Relaxed structures from a DFT study of the aqueous cleavage of the Mo-O bond of MoO2(OH)-OMoO2OH (a cluster model of MoO3) by H2SO4; 3 further explicit waters, its parts already together

They can include metastable forms and fragments. Learned potentials proposed many of the starting structures.

The reactants' complex (10 H, 2 Mo, 14 O and 1 S atoms, singlet), relaxed in B3LYP-D4 in a continuum of water:
27
pbc="F F F"
O 2.815 -0.428 -1.205
Mo 3.003 0.76 0.024
O 4.655 1.086 0.231
O 2.151 2.322 -0.478
O 2.284 0.114 1.61
Mo 0.813 -0.9 2.281
O 1.042 -1.179 3.958
O -0.711 -0.038 2.028
O 0.732 -2.427 1.474
O -0.312 1.767 -1.329
S -1.511 2.272 -0.617
O -2.62 1.323 -0.747
O -1.113 2.335 0.914
O -1.839 3.631 -0.959
O -0.822 -2.467 -0.742
O 0.326 -0.634 -2.123
O -2.541 -0.985 0.5
H 1.225 2.215 -0.848
H -0.217 -2.626 0.028
H -0.028 0.261 -1.814
H -0.151 -1.382 -1.606
H -1.003 -3.325 -1.159
H -2.004 -1.638 -0.064
H 1.289 -0.648 -1.844
H -0.921 1.431 1.317
H -2.662 -0.151 -0.054
H -1.88 -0.691 1.223

The products' complex (10 H, 2 Mo, 14 O and 1 S atoms, singlet), relaxed in B3LYP-D4 in a continuum of water:
27
pbc="F F F"
O -2.572 -1.942 2.554
Mo -1.122 -1.114 2.155
O -0.45 -1.748 0.679
O -1.458 0.758 1.851
O 0.035 -1.345 3.442
Mo 2.798 0.288 1.511
O 1.822 1.589 1.977
O 4.419 0.763 1.686
O 2.494 -1.167 2.598
O 2.437 -0.113 -0.328
S 2.132 0.602 -1.718
O 3.404 1.033 -2.247
O 1.49 -0.446 -2.513
O 1.229 1.709 -1.396
O -1.207 1.747 -0.506
O -0.729 -1.618 -1.835
O -2.607 0.197 -2.097
H -1.78 1.19 -1.123
H 1.563 -1.278 2.993
H -2.113 1.231 2.394
H -0.652 -1.729 -0.816
H -1.284 1.359 0.437
H -0.249 1.679 -0.825
H -1.485 -0.968 -1.997
H 0.125 -1.16 -2.128
H -3.481 -0.059 -1.757
H -2.76 0.542 -2.993

An intermediate (10 H, 2 Mo, 14 O and 1 S atoms, singlet), relaxed in B3LYP-D4 in a continuum of water:
27
pbc="F F F"
O 1.185 0.925 2.456
Mo -0.445 1.453 2.297
O -0.967 2.066 3.794
O -0.551 2.802 1.047
O -1.528 0.019 1.849
Mo -2.008 -1.325 0.582
O -2.418 -2.629 1.59
O -3.5 -0.742 0.032
O -1.872 -2.761 -1.04
O 0.369 0.8 -2.633
S 0.184 -0.455 -1.913
O -0.261 -1.56 -2.773
O -0.892 -0.233 -0.857
O 1.427 -0.844 -1.18
O 2.606 0.963 0.218
O 0.177 -2.059 0.935
O 1.195 2.809 -0.939
H 0.086 2.847 0.264
H -1.318 -2.47 -1.819
H 0.865 2.253 -1.685
H -1.564 -3.646 -0.782
H 2.223 1.807 -0.198
H 2.196 0.205 -0.34
H 0.84 -1.751 0.275
H 0.293 -3.018 1.02
H 2.172 0.898 1.121
H 1.505 3.647 -1.318

A reactant or product on its own (2 H, 1 Mo, 7 O and 1 S atoms, singlet), relaxed in B3LYP-D4 in a continuum of water:
11
pbc="F F F"
O 1.66 1.813 1.474
S 0.357 1.495 0.978
O -0.383 2.462 0.234
O -0.586 1.087 2.173
O 0.48 0.182 0.171
Mo -0.434 -1.038 -1.044
O -1.666 -1.837 -0.212
O -1.158 -0.147 -2.276
O 0.729 -2.317 -1.722
H -0.147 0.493 2.817
H 1.149 -2.192 -2.595
